Relaxed structures: Sc3Ir on amorphous ZrO2

The learned potential PET-MAD made the oxide and the electrode by melting and quenching. DFT then relaxed the atoms toward forces of 0.1 eV/Å.

A periodic stack of oxide and electrode (Ir14O84Sc40Zr42), relaxed in r2SCAN:
180
Lattice="10.5 0 0 0 10.5 0 0 0 24.5441" pbc="T T T"
O 5.469 10.419 0.028
O 8.304 0.723 0.093
Zr 4.004 9.099 0.182
Zr 2.96 2.093 0.264
Zr 0.636 6.093 0.438
Zr 9.072 9.269 0.793
Zr 9.802 2.189 0.998
O 7.667 7.642 0.984
O 2.906 0.057 1.099
O 0.237 4.057 1.084
Zr 6.522 0.967 1.441
O 10.419 7.796 1.437
O 10.45 0.246 1.502
O 4.864 2.427 1.464
O 7.679 2.723 1.633
O 4.806 8.075 1.808
O 4.62 5.386 1.893
Zr 6.488 4.359 1.984
O 2.237 2.344 2.182
O 1.836 5.907 2.232
O 7.557 9.816 2.173
Zr 1.603 10.47 2.747
Zr 6.664 7.973 2.756
O 2.398 8.531 2.819
Zr 1.011 4.006 3.021
O 7.322 5.894 2.955
O 10.139 2.402 3.122
Zr 3.607 6.813 3.068
O 10.085 5.638 3.292
O 5.734 0.891 3.393
Zr 4.109 2.34 3.438
Zr 0.681 7.437 3.406
O 5.689 3.71 3.788
O 2.994 4.094 3.905
O 0.165 9.4 3.854
O 2.793 0.854 4.214
O 5.21 7.157 4.235
O 7.906 7.921 4.469
O 8.219 3.97 4.732
Zr 8.646 5.953 4.661
O 2.288 6.673 4.748
O 8.581 0.527 4.814
O 0.572 3.857 5.097
Zr 9.409 2.378 5.152
O 10.284 7.297 5.289
Zr 6.371 0.533 5.35
Zr 9.204 9.152 5.527
O 4.847 2.089 5.696
Zr 6.272 3.914 5.757
Zr 2.407 4.607 5.78
Zr 5.758 8.062 5.977
O 7.049 5.836 6.194
Zr 3.089 0.723 6.345
O 7.464 2.256 6.341
O 1.492 9.939 6.313
O 4.761 9.995 6.349
O 7.307 9.536 6.54
O 4.384 4.699 6.564
O 2.451 2.762 6.716
Zr 1.664 7.866 6.664
O 3.809 7.744 6.873
O 10.13 1.764 7.076
O 1.784 5.832 7.268
Sc 4.208 2.981 7.965
Sc 7.815 6.083 8.127
Sc 0.404 10.456 8.109
Sc 8.37 2.235 8.244
Sc 3.96 6.109 8.168
Ir 9.818 8.087 8.26
Sc 1.154 2.869 8.383
Sc 4.225 9.118 8.558
Sc 7.603 9.232 8.577
Sc 0.676 6.021 8.973
Ir 2.994 0.985 9.444
Ir 1.92 8.647 9.522
Ir 9.263 4.218 9.631
Ir 6.054 7.286 9.79
Ir 3.102 4.235 9.984
Sc 5.821 1.216 10.143
Sc 5.791 4.606 10.338
Ir 8.477 0.467 10.415
Sc 2.899 6.775 11.036
Sc 0.758 1.039 11.083
Sc 8.331 6.166 11.133
Sc 10.358 8.572 11.071
Sc 0.755 4.289 11.392
Sc 8.264 2.745 11.619
Sc 6.922 9.185 11.643
Sc 3.505 9.823 11.637
Sc 3.648 2.49 11.928
Sc 5.544 6.769 12.712
Ir 0.629 6.584 13.157
Ir 1.188 9.985 13.271
Sc 9.252 0.374 13.552
Sc 2.594 4.835 13.647
Sc 6.215 0.976 13.658
Sc 6.218 4.026 13.721
Ir 5.167 9.088 13.816
Sc 9.46 4.543 13.885
Sc 8.813 7.763 13.988
Sc 1.226 2.147 14.088
Sc 2.779 7.91 14.205
Ir 4.204 2.708 14.697
Sc 3.377 0.295 14.857
Ir 8.165 2.423 14.947
Ir 6.686 6.802 15.101
Ir 7.628 9.799 15.417
Sc 4.504 5.699 15.898
Sc 0.763 6.093 15.883
Sc 0.46 9.371 15.887
Sc 7.693 4.705 16.442
Sc 5.281 8.742 16.595
Sc 6.331 1.785 16.674
Sc 10.14 3.165 16.704
Sc 2.692 3.445 16.713
O 10.286 7.597 17.054
Sc 8.155 7.928 17.287
Sc 9.065 0.422 17.76
O 6.415 3.581 17.82
O 1.043 4.346 17.804
O 0.562 10.147 17.809
O 4.637 10.318 17.847
O 4.078 4.876 17.868
O 7.969 5.985 18.265
Zr 2.605 0.046 18.352
O 6.333 8.195 18.377
O 2.811 2.233 18.467
Zr 9.979 5.639 18.541
O 7.384 1.259 18.593
O 9.908 2.171 18.622
Zr 5.934 6.112 18.551
Zr 2.841 6.448 18.894
O 2.387 8.544 19.039
Zr 0.327 8.387 19.104
Zr 7.976 3.187 19.188
O 8.679 9.344 19.205
Zr 6.198 10.15 19.235
Zr 4.469 3.366 19.348
Zr 1.079 2.867 19.657
O 5.176 1.491 19.834
O 2.631 4.436 19.931
O 4.646 6.854 19.871
O 6.148 4.439 20.093
O 9.846 4.417 20.177
O 1.607 0.895 20.279
O 4.81 9.632 20.759
O 10.404 8.16 21.123
O 7.995 3.001 21.319
O 2.659 6.71 21.287
O 7.045 0.164 21.376
Zr 8.558 9.117 21.357
O 4.242 3.12 21.455
O 6.935 7.866 21.633
O 1.052 3.105 21.701
Zr 4.749 7.756 21.673
Zr 4.882 1.019 21.787
O 9.619 0.456 21.85
Zr 2.656 4.69 21.98
Zr 6.169 4.104 22.153
O 7.738 5.4 22.153
Zr 1.147 0.856 22.365
Zr 9.607 4.509 22.366
O 4.652 5.523 22.358
Zr 1.451 7.812 22.626
Zr 8.089 1.474 22.677
O 0.947 5.504 22.845
O 3.402 8.808 22.795
O 3.217 1.089 22.958
O 6.123 2.181 23
O 0.958 9.631 23.285
O 8.666 8.685 23.405
O 9.187 2.992 23.607
Zr 7.496 6.928 23.6
O 5.378 7.494 23.782
O 3.198 4.043 24.019
O 9.29 5.929 23.978
O 1.036 1.861 24.21
O 6.327 4.964 24.437
Zr 4.333 5.758 24.474
O 2.622 6.987 24.471

A periodic stack of oxide and electrode (Ir14O84Sc40Zr42), relaxed in r2SCAN:
180
Lattice="10.5 0 0 0 10.5 0 0 0 24.9216" pbc="T T T"
Zr 7.13 1.36 0.086
Zr 7.206 5.88 0.207
Zr 2.151 3.611 0.649
O 2.862 1.712 0.887
Zr 9.526 3.534 0.886
Zr 9.526 9.139 0.964
O 3.527 6.858 1.082
O 5.408 1.248 1.242
O 0.558 7.455 1.243
O 0.675 4.897 1.441
Zr 2.36 8.625 1.609
O 0.391 2.337 1.659
O 7.821 2.709 1.8
O 0.786 9.923 1.807
O 8.576 5.174 1.885
O 6.049 5.326 1.891
O 3.604 3.89 2.204
O 8.881 0.214 2.279
O 8.738 7.848 2.431
O 3.509 10.194 2.483
Zr 4.071 1.866 2.674
Zr 4.204 5.908 2.749
Zr 10.176 6.287 2.72
Zr 0.258 0.911 3.094
Zr 7.178 4.291 3.289
O 2.944 7.866 3.441
O 6.356 9.788 3.461
O 2.024 2.043 3.685
O 6.15 2.463 3.696
Zr 7.59 0.907 3.843
O 5.397 7.374 3.881
O 10.252 4.622 4.034
Zr 7.455 8.131 4.043
Zr 4.412 9.334 4.048
O 2.663 5.491 4.093
O 9.34 1.767 4.378
O 5.44 4.739 4.394
O 7.843 6.073 4.393
O 0.261 7.293 4.487
O 4.323 0.99 4.573
Zr 1.586 3.859 4.616
O 8.663 9.56 4.757
O 0.968 10.335 4.82
Zr 2.253 7.134 5.351
Zr 2.552 0.999 5.731
O 3.282 3.151 5.731
O 7.967 3.8 5.724
O 3.326 9.262 5.713
Zr 5.343 2.776 5.773
Zr 9.416 5.52 5.835
Zr 5.856 6.186 5.833
O 6.979 1.197 5.891
Zr 10.237 9.161 5.969
O 0.805 2.533 6.11
O 6.772 8.03 6.068
O 1.175 5.389 6.315
Zr 9.177 2.242 6.503
O 3.929 6.742 6.546
O 9.494 7.365 6.879
O 1.431 8.154 6.999
O 9.644 0.201 7.096
O 5.455 4.43 7.136
Sc 2.018 3.457 7.586
Sc 6.395 0.585 7.777
Sc 7.436 4.498 7.925
Sc 7.735 7.598 7.865
Sc 3.171 9.053 7.857
Ir 3.693 1.16 8.054
Sc 0.695 6.641 8.241
Sc 4.292 5.978 8.455
Sc 9.588 0.354 9.13
Ir 7.877 2.325 9.265
Sc 5.085 3.049 9.353
Sc 10.3 3.651 9.672
Ir 1.522 1.477 9.828
Ir 2.34 4.798 9.82
Ir 6.711 6.248 9.923
Ir 3.066 7.744 10.293
Sc 3.812 0.299 10.547
Sc 5.614 8.451 10.453
Sc 8.601 7.907 11.093
Sc 1.093 9.472 11.061
Sc 7.068 0.842 11.371
Sc 7.772 4.311 11.362
Sc 4.594 5.432 11.443
Sc 0.993 6.459 11.395
Sc 2.559 2.908 11.805
Sc 10.219 1.654 11.943
Ir 5.502 2.951 12.05
Ir 0.025 4.15 12.41
Sc 3.513 8.329 13.03
Ir 6.225 9.379 12.995
Sc 6.605 6.932 13.482
Ir 0.736 8.312 13.497
Sc 8.889 9.921 13.57
Sc 4.811 1.116 13.738
Sc 2.4 5.303 13.863
Sc 9.745 6.028 14.024
Sc 8.03 2.669 14.058
Sc 5.314 4.162 14.506
Sc 1.5 0.101 14.749
Sc 0.531 3.031 14.774
Ir 4.373 6.563 15.125
Ir 7.105 0.614 15.343
Ir 2.993 2.353 15.377
Ir 7.669 5.673 15.652
Sc 5.276 9.135 15.732
Sc 2.007 7.551 15.923
Sc 8.311 8.304 16.079
Sc 2.902 4.568 16.763
Sc 5.103 1.625 16.924
Sc 7.635 3.486 16.992
Sc 10.076 5.276 17.091
Sc 9.044 0.771 17.227
Sc 5.936 6.445 17.453
O 4.932 10.117 17.572
Sc 1.642 1.775 17.766
O 8.921 9.212 17.799
O 2.026 8.233 18.015
O 1.317 4.012 18.2
O 6.112 2.958 18.328
O 8.972 3.805 18.553
O 3.942 5.078 18.603
Zr 0.452 9.42 18.597
Zr 6.806 9.539 18.556
O 10.356 6.318 19.01
Zr 2.403 6.434 19.008
Zr 3.476 9.632 18.975
O 7.866 0.759 19.074
O 0.061 1.032 19.128
O 6.889 7.527 19.347
O 3.106 1.516 19.355
Zr 4.404 3.335 19.572
O 4.04 7.621 19.626
Zr 0.116 4.346 19.821
Zr 7.369 3.544 20.003
O 5.301 10.07 20.076
O 9.694 9.04 20.402
O 1.927 9.857 20.367
Zr 8.87 7.051 20.504
Zr 9.117 0.586 20.723
O 5.896 4.848 20.709
O 1.734 5.461 20.673
O 5.765 2.349 21.032
O 8.915 4.984 21.034
Zr 5.488 6.989 20.988
Zr 2.071 1.411 21.169
O 8.549 2.443 21.316
O 0.727 3.114 21.413
O 3.314 3.225 21.433
Zr 5.6 0.437 21.846
O 7.411 7.273 21.917
O 7.515 10.245 21.909
O 0.324 0.54 22.006
O 10.228 7.174 22.067
Zr 0.803 8.982 22.084
O 4.236 5.872 22.396
O 5.181 8.434 22.359
O 3.492 0.726 22.541
Zr 2.035 4.602 22.525
O 2.517 8.195 22.484
Zr 9.587 3.641 22.738
Zr 5.106 3.826 22.666
Zr 7.078 8.657 23.49
O 5.697 2.053 23.622
O 6.535 4.662 23.768
Zr 3.768 7.37 23.789
O 0.772 3.413 24.045
O 3.483 3.81 24.013
O 1.966 6.107 23.955
O 0.167 8.852 24.04
O 5.787 10.226 23.968
Zr 10.497 6.639 24.053
O 8.671 2.449 24.23
O 9.133 5.065 24.272
Zr 4.032 0.641 24.564
O 5.888 7.331 24.583
O 8.488 7.512 24.67
O 8.121 10.094 24.733
O 3.297 9.263 24.844

A periodic stack of oxide and electrode (Ir14O84Sc40Zr42), relaxed in r2SCAN:
180
Lattice="10.5 0 0 0 10.5 0 0 0 25.4631" pbc="T T T"
Zr 4.402 0.677 0.041
Zr 7.664 2.464 0.203
O 5.462 2.598 0.259
O 9.441 3.491 0.262
O 1.599 8.267 0.279
Zr 7.348 9.519 0.301
Zr 3.889 4.367 0.382
O 5.648 5.479 0.658
O 0.726 0.983 0.778
O 8.424 0.729 0.927
O 8.183 5.925 1.218
O 2.899 6.037 1.159
O 9.737 9.078 1.165
O 3.145 10.176 1.225
O 5.875 0.204 1.431
O 0.179 5.978 1.546
O 1.125 3.479 1.647
O 4.905 8.024 1.884
Zr 2.902 8.177 1.888
O 7.359 3.352 2.039
Zr 2.425 1.644 2.08
O 7.379 8.344 2.172
O 3.691 3.595 2.312
Zr 9.316 4.224 2.276
Zr 6.367 6.485 2.333
Zr 9.369 7.419 2.353
Zr 9.869 0.456 2.477
Zr 5.528 2.254 2.598
Zr 1.909 5.02 2.811
O 1.248 10.466 3.113
O 9.652 2.324 3.202
Zr 5.421 9.649 3.249
O 1.942 7.081 3.315
O 4.062 0.904 3.5
O 8.282 5.844 3.543
O 6.699 0.858 3.616
O 0.113 4.643 3.953
O 3.593 8.928 3.978
O 1.957 2.332 4.101
O 5.606 6.529 4.138
O 9.964 7.753 4.217
O 9.183 10.207 4.271
O 5.454 3.201 4.483
O 2.911 5.077 4.634
Zr 2.458 0.11 4.778
O 6.42 9.146 5.008
Zr 10.486 2.78 5.172
Zr 3.574 3.189 5.216
Zr 9.422 5.955 5.341
Zr 2.642 7.129 5.269
Zr 7.516 0.478 5.37
O 1.676 8.918 5.75
Zr 10.128 9.155 5.798
O 0.65 0.741 5.922
O 8.506 2.312 5.918
Zr 6.338 7.26 5.864
O 0.897 6.406 6.124
O 3.36 1.232 6.238
O 7.406 5.377 6.189
O 1.595 3.302 6.524
Zr 6.558 3.459 6.514
O 4.324 7.33 6.482
O 8.557 7.63 6.513
O 6.171 1.332 6.586
O 4.542 3.863 6.869
O 8.715 10.242 6.973
Sc 1.811 1.536 7.525
Sc 1.014 4.949 7.541
Sc 8.666 1.662 8.076
Sc 8.056 5.736 8.199
Sc 5.268 0.915 8.329
Sc 4.253 7.314 8.511
Sc 8.058 8.927 8.455
Sc 4.293 4.035 8.876
Ir 6.882 3.365 9.191
Ir 2.27 5.708 9.711
Ir 2.988 1.867 9.905
Sc 0.658 7.737 9.865
Ir 7.283 0.532 10.004
Sc 0.461 1.631 10.475
Sc 10.019 4.826 10.525
Ir 8.714 7.194 10.473
Sc 2.993 9.948 10.721
Sc 6.506 5.652 10.758
Sc 6.212 8.853 11.149
Sc 5.109 1.892 11.312
Sc 8.035 2.585 11.61
Sc 3.443 6.891 11.612
Sc 9.123 9.829 11.605
Sc 2.415 3.8 11.691
Ir 1.229 8.814 12.362
Ir 10.419 3.222 12.713
Ir 6.829 0.496 12.818
Ir 5.607 7.023 13.046
Sc 0.873 6.165 13.077
Sc 8.276 7.12 13.076
Sc 1.264 0.754 13.398
Sc 5.123 4.396 13.562
Sc 3.466 8.606 14.107
Sc 8.57 1.392 14.497
Sc 8.749 4.569 14.574
Sc 6.748 9.181 14.589
Sc 5.09 1.354 14.725
Sc 1.722 3.421 14.75
Ir 2.991 5.772 14.796
Sc 0.152 8.663 14.87
Sc 5.978 6.479 15.525
Ir 6.659 3.345 15.738
Ir 8.738 6.84 15.939
Ir 10.495 0.488 16.001
Sc 0.747 5.866 16.418
Sc 2.57 0.311 16.489
Ir 5.085 9.62 16.559
Sc 4.266 4.268 16.695
Sc 9.872 2.735 16.992
Sc 3.258 7.603 16.998
Sc 8.781 9.179 17.218
Sc 6.553 1.21 17.5
Sc 7.489 4.938 17.677
O 1.539 6.494 18.226
Sc 6.183 7.742 18.31
O 2.332 10.372 18.51
O 3.953 4.215 18.803
O 10.373 2.553 18.896
O 9.97 9.041 18.932
Zr 0.402 0.46 19.013
O 3.974 7.7 19.058
Zr 4.252 9.926 19.086
O 5.251 1.323 19.169
O 7.129 3.69 19.28
Zr 3.091 5.944 19.547
Zr 10.457 7.14 19.551
O 6.825 6.237 19.827
Zr 5.231 3.13 19.931
O 9.724 5.187 20.038
O 5.943 8.837 20.15
Zr 8.109 9.486 20.432
O 1.52 1.558 20.559
O 9.597 0.461 20.727
Zr 0.38 3.311 20.681
O 1.645 7.659 20.677
O 1.789 4.798 20.783
Zr 7.946 4.709 20.929
O 9.204 7.794 21.082
O 4.234 5.738 21.289
O 3.651 10.244 21.253
Zr 5.85 7.075 21.435
O 6.943 0.574 21.467
O 3.945 2.908 21.642
O 6.39 3.562 21.621
O 9.149 3.097 21.732
Zr 2.64 1.314 22.189
O 7.077 8.629 22.286
Zr 2.36 8.404 22.384
Zr 8.726 1.07 22.52
O 7.383 6.071 22.52
O 4.408 8.165 22.537
Zr 5.506 9.98 22.482
Zr 2.805 4.698 22.617
O 1.498 3.031 22.78
Zr 8.845 7.845 23.113
Zr 5.641 2.856 23.283
O 2.319 6.584 23.293
O 4.452 1.138 23.387
O 2.006 10.227 23.439
O 0.396 8.228 23.494
O 10.326 1.322 23.878
O 7.16 1.437 23.895
O 4.424 4.387 23.852
O 8.86 9.75 24.063
O 7.196 3.898 24.183
O 9.557 6.147 24.24
O 5.694 9.743 24.551
O 1.87 4.615 24.697
Zr 7.514 5.719 24.825
O 7.428 7.725 24.771
Zr 0.322 9.939 24.835
Zr 0.815 2.784 25.029
Zr 0.968 6.5 24.964
O 2.859 2.27 25.435

A periodic stack of oxide and electrode (Ir14O84Sc40Zr42), relaxed in r2SCAN:
180
Lattice="10.5 0 0 0 10.5 0 0 0 24.5329" pbc="T T T"
Zr 7.101 8.487 0.009
Zr 6.743 1.74 0.217
O 8.557 2.939 0.232
Zr 7.756 5.134 0.152
O 6.019 3.818 0.286
Zr 3.866 10.069 0.389
Zr 4.49 5.24 0.462
O 7.771 10.348 0.754
O 8.313 7.099 1.041
O 10.351 1.289 1.073
O 2.989 6.384 1.159
O 2.534 0.94 1.252
O 5.088 1.139 1.436
O 0.472 3.8 1.37
O 3.345 3.815 1.408
O 5.53 8.933 1.474
O 10.279 9.048 1.457
O 0.339 6.511 1.793
O 8.079 4.553 2.114
O 5.411 6.085 2.134
O 2.879 9.098 2.107
Zr 1.82 5.118 2.268
O 7.386 1.807 2.366
Zr 9.273 2.707 2.361
Zr 1.051 10.48 2.476
Zr 3.628 2.112 2.66
Zr 4.125 7.67 2.758
Zr 6.59 10.419 2.86
Zr 9.498 7.639 2.972
Zr 6.578 5.006 3.414
O 8.116 9.166 3.369
O 10.014 1.072 3.517
O 5.099 3.501 3.664
O 2.866 6.409 3.743
O 2.137 1.195 3.777
O 2.409 3.757 3.81
O 4.938 0.842 4.029
O 10.174 3.683 3.981
O 7.939 6.513 4.016
O 0.252 9.03 4.081
O 5.361 8.671 4.199
O 10.473 6.47 4.488
O 7.417 0.698 4.788
O 7.545 3.78 4.815
Zr 1.095 2.551 5.042
O 5.481 5.978 4.974
Zr 9.236 10.282 5.027
Zr 6.14 2.291 5.099
Zr 3.691 4.771 5.109
Zr 9.223 5.072 5.3
Zr 6.75 7.562 5.514
Zr 1.367 7.565 5.635
O 2.608 9.192 5.71
Zr 4.436 9.995 5.845
O 0.145 0.984 6.102
O 8.377 8.712 6.092
O 2.559 5.997 6.223
O 5.018 3.668 6.385
O 10.463 3.849 6.592
O 5.425 1.156 6.722
O 7.67 5.969 6.72
O 5.645 8.584 6.917
Sc 1.585 10.358 7.26
Sc 3.691 2.34 7.429
Sc 1.537 4.901 7.531
Sc 6.206 4.732 7.663
Sc 9.894 2.2 7.789
Sc 9.037 8.784 8.044
Sc 9.153 5.575 8.205
Sc 6.667 0.91 8.262
Ir 0.687 7.501 8.258
Sc 5.679 8.068 8.987
Ir 7.869 3.199 9.182
Ir 1.569 1.632 9.417
Sc 3.758 0.128 9.652
Ir 4.924 5.476 9.988
Sc 8.74 0.606 10.23
Sc 2.783 3.808 10.161
Sc 2.734 7.047 10.154
Ir 7.865 8.498 10.518
Sc 1.02 9.774 10.504
Sc 5.802 2.846 10.736
Sc 7.434 5.689 10.717
Sc 10.192 7.024 10.686
Sc 10.088 3.461 10.807
Sc 6.056 10.158 11.771
Ir 3.321 9.134 11.921
Ir 1.171 5.14 12.045
Sc 5.181 7.153 12.1
Ir 10.375 1.078 12.205
Sc 2.754 1.377 12.157
Sc 8.957 9.293 12.883
Sc 3.546 4.48 12.968
Ir 5.44 1.942 13.117
Sc 8.107 1.951 13.385
Sc 9.497 5.646 13.61
Sc 1.936 7.219 13.579
Sc 6.32 4.441 13.771
Sc 0.688 3.069 13.955
Sc 1.029 10.277 14.132
Sc 4.292 9.729 14.277
Ir 3.194 2.371 14.605
Sc 7.232 7.558 14.589
Ir 4.562 6.622 14.661
Ir 10.24 7.932 14.898
Ir 7.03 10.145 14.966
Ir 8.297 3.746 15.299
Sc 5.833 1.84 15.835
Sc 3.141 4.536 16.141
Sc 9.273 1.486 16.402
Sc 6.045 5.628 16.642
Sc 2.207 1.541 16.771
Sc 9.293 5.74 16.795
Sc 5.614 8.695 16.791
Sc 1.787 8.463 16.915
Sc 9.018 8.808 17.034
O 0.329 1.763 17.719
O 4.518 4.76 17.825
O 5.924 2.035 17.929
O 2.329 3.378 17.9
O 2.218 10.352 17.928
O 7.614 5.311 18.088
O 0.345 5.56 18.155
O 5.504 7.126 18.158
O 0.233 8.715 18.341
Zr 7.549 3.256 18.35
O 5.315 9.903 18.372
O 2.936 7.84 18.586
Zr 7.304 0.265 18.667
Zr 0.405 3.589 18.82
Zr 4.242 2.893 18.86
Zr 0.39 0.246 19.107
Zr 7.327 6.98 19.142
Zr 4.052 6.256 19.294
O 8.034 8.858 19.391
Zr 3.614 9.769 19.351
Zr 10.438 7.085 19.551
O 8.9 3.664 19.971
O 3.855 1.261 20.114
O 6.102 3.342 20.116
O 1.01 2.123 20.216
O 9.24 0.342 20.258
O 3.528 4.444 20.368
O 5.659 6.277 20.616
O 6.7 0.369 20.73
O 0.567 5.262 20.743
O 8.683 6.697 20.721
O 1.876 10.144 20.681
O 3.094 7.04 21.135
Zr 8.168 1.884 21.163
O 0.064 8.431 21.249
O 4.447 9.175 21.171
Zr 8.617 9.127 21.451
Zr 9.158 4.907 21.686
Zr 2.17 1.668 21.841
Zr 5.506 3.952 21.89
Zr 2.24 5.264 21.938
Zr 5.138 0.631 21.957
Zr 2.146 8.733 22.219
O 4.119 2.461 22.312
O 9.503 3.036 22.339
Zr 5.056 7.39 22.314
O 6.794 8.45 22.441
O 7.285 4.811 22.532
O 6.605 2.202 22.641
O 8.625 0.31 22.677
O 3.14 0.133 22.931
O 1.707 3.545 22.88
O 4.202 5.346 22.917
O 1.443 6.688 23.121
O 0.674 1.16 23.167
O 3.803 8.291 23.647
O 9.044 8.451 23.559
O 9.599 5.432 23.722
O 5.652 0.042 23.819
O 1.044 9.109 23.873
Zr 0.104 2.914 24.063
O 6.102 6.609 24.167
Zr 9.878 10.334 24.221
Zr 0.043 7.301 24.472

A periodic stack of oxide and electrode (Ir14O84Sc40Zr42), relaxed in r2SCAN:
180
Lattice="10.5 0 0 0 10.5 0 0 0 24.6035" pbc="T T T"
Zr 1.687 2.749 0.081
Zr 1.901 8.438 0.29
Zr 9.494 0.717 0.445
Zr 9.601 5.962 0.434
Zr 7.123 3.201 0.495
O 3.1 4.262 0.66
O 0.6 9.899 0.781
O 0.543 4.413 0.851
O 2.881 1.36 1.008
O 0.772 6.957 1.089
O 6.193 7.176 1.145
O 5.793 9.773 1.093
O 3.414 6.834 1.228
O 8.336 4.707 1.304
O 5.678 1.86 1.502
O 0.359 1.861 1.674
O 3.024 9.345 1.686
O 5.746 4.542 1.778
O 8.512 9.859 1.801
O 8.225 1.926 2.034
Zr 1.936 5.402 2.014
O 8.839 7.063 2.092
Zr 4.733 8.278 2.161
Zr 1.738 0.368 2.544
Zr 6.846 0.315 2.6
Zr 7.21 5.992 2.717
Zr 4.973 3.147 3.049
Zr 9.588 2.928 3.316
O 3.306 4.375 3.315
Zr 9.145 8.62 3.388
O 0.508 9.402 3.445
O 3.399 1.789 3.474
O 0.659 4.297 3.558
O 5.332 6.859 3.566
O 5.413 9.534 3.695
O 8.052 4.378 3.785
O 2.139 6.635 4.003
O 0.729 1.632 4.207
O 6.008 1.597 4.187
O 2.803 9.9 4.254
O 7.953 10.135 4.335
O 7.714 7.398 4.355
Zr 2.168 3.046 4.643
O 5.494 4.333 4.634
Zr 3.996 5.865 4.799
Zr 4.287 0.506 4.946
O 10.221 7.458 4.898
O 8.843 2.282 5.127
Zr 1.56 8.546 5.14
Zr 0.67 5.593 5.528
Zr 6.06 8.18 5.482
Zr 7.301 4.282 5.744
O 2.739 4.686 5.819
O 3.962 7.647 5.811
Zr 7.385 0.889 5.918
O 3.184 1.795 6.149
O 9.166 5.104 6.109
O 0.725 3.457 6.201
O 6.617 6.175 6.314
O 5.635 10.164 6.346
Zr 0.052 1.436 6.411
Sc 8.792 7.139 6.413
O 0.748 9.999 6.367
O 6.591 2.642 6.739
O 8.872 0.684 7.285
Sc 2.47 4.125 7.753
Sc 3.4 7.341 7.827
Ir 0.759 6.672 7.956
Sc 9.826 4.455 8.108
Sc 3.249 1.105 8.166
Sc 6.425 6.403 8.358
Sc 0.651 9.314 8.365
Sc 5.866 9.553 8.375
Sc 5.956 3.079 8.66
Ir 0.938 2.32 8.974
Sc 8.854 1.215 9.24
Ir 4.298 5.252 9.371
Ir 3.126 9.365 9.454
Ir 8.043 4.394 10.012
Sc 9.255 7.029 10.11
Ir 5.176 0.947 10.161
Sc 1.712 5.559 10.227
Sc 1.605 0.703 10.741
Ir 9.766 9.743 10.845
Sc 3.585 3.134 10.873
Sc 4.528 7.908 10.956
Sc 10.241 3.191 11.28
Sc 6.173 5.584 11.341
Sc 6.872 2.434 11.51
Sc 1.433 8.369 11.531
Sc 7.293 9.571 11.468
Ir 3.581 5.483 12.26
Sc 3.935 0.367 12.546
Sc 8.705 5.022 12.851
Sc 10.21 0.533 13.146
Sc 1.167 5.618 13.458
Sc 9.696 8.164 13.69
Sc 3.588 7.578 13.941
Ir 1.721 9.456 13.942
Sc 2.212 2.593 13.994
Sc 5.179 4.119 13.952
Ir 10.015 3.104 14.211
Sc 7.641 1.66 14.272
Sc 6.944 6.879 14.336
Sc 5.844 9.588 14.282
Ir 5.014 1.627 14.889
Ir 8.219 9.81 15.186
Ir 3.176 5.388 15.294
Ir 9.489 6.102 15.272
Sc 3.073 0.194 15.817
Sc 10.133 1.043 16.121
Sc 8.162 4.168 16.058
Sc 1.056 4.286 16.221
Sc 1.229 7.495 16.454
Sc 4.298 3.494 16.839
Sc 6.487 0.349 16.905
Sc 4.801 6.941 16.89
Sc 8.402 7.936 17.069
O 2.396 0.2 17.779
O 3.009 7.646 17.993
O 10.234 7.798 17.996
O 10.243 1.683 18.131
O 8.34 4.284 18.137
O 1.302 4.073 18.301
O 4.831 5.303 18.344
O 6.562 7.486 18.25
O 7.226 1.498 18.388
Zr 1.792 2.003 18.533
Zr 10.137 5.564 18.559
O 5.203 10.138 18.613
O 3.85 2.478 18.653
Zr 2.684 5.671 18.686
Zr 6.769 5.416 19.108
Zr 3.22 9.368 19.145
Zr 8.775 2.573 19.277
Zr 5.554 1.606 19.624
O 8.627 6.477 19.83
O 8.423 9.295 19.796
O 1.014 6.574 19.902
Zr 6.388 8.793 19.874
O 6.736 3.408 19.972
O 1.382 9.424 20.033
Zr 10.188 8.29 20.066
O 9.994 3.957 20.321
O 4.476 8.07 20.395
O 1.637 1.938 20.664
O 2.694 4.97 20.651
O 6.447 0.214 20.823
O 6.359 5.815 21.043
O 3.441 10.322 21.017
O 8.906 1.687 21.167
O 4.801 2.53 21.244
Zr 2.992 3.254 21.626
Zr 1.498 0.226 21.848
O 10.207 9.704 21.82
Zr 8.266 10.306 21.758
Zr 1.215 5.945 21.876
O 7.175 8.358 21.912
Zr 8.295 6.386 21.978
Zr 6.075 3.957 22.053
O 8.102 4.259 22.154
Zr 9.81 3.209 22.313
Zr 3.948 8.611 22.299
O 1.326 3.897 22.761
O 4.223 4.6 22.8
O 10.003 5.51 23.006
O 2.291 7.228 22.951
O 3.094 1.927 23.225
O 2.466 9.701 23.343
O 5.184 9.911 23.263
O 0.415 1.464 23.385
O 5.049 7.343 23.486
O 5.973 2.304 23.599
O 8.069 10.215 23.78
O 8.308 7.208 23.928
O 6.483 4.837 23.956
O 8.784 2.531 24.118
Zr 6.715 8.52 24.12
Zr 4.587 1.021 24.351
Zr 4.69 5.551 24.569
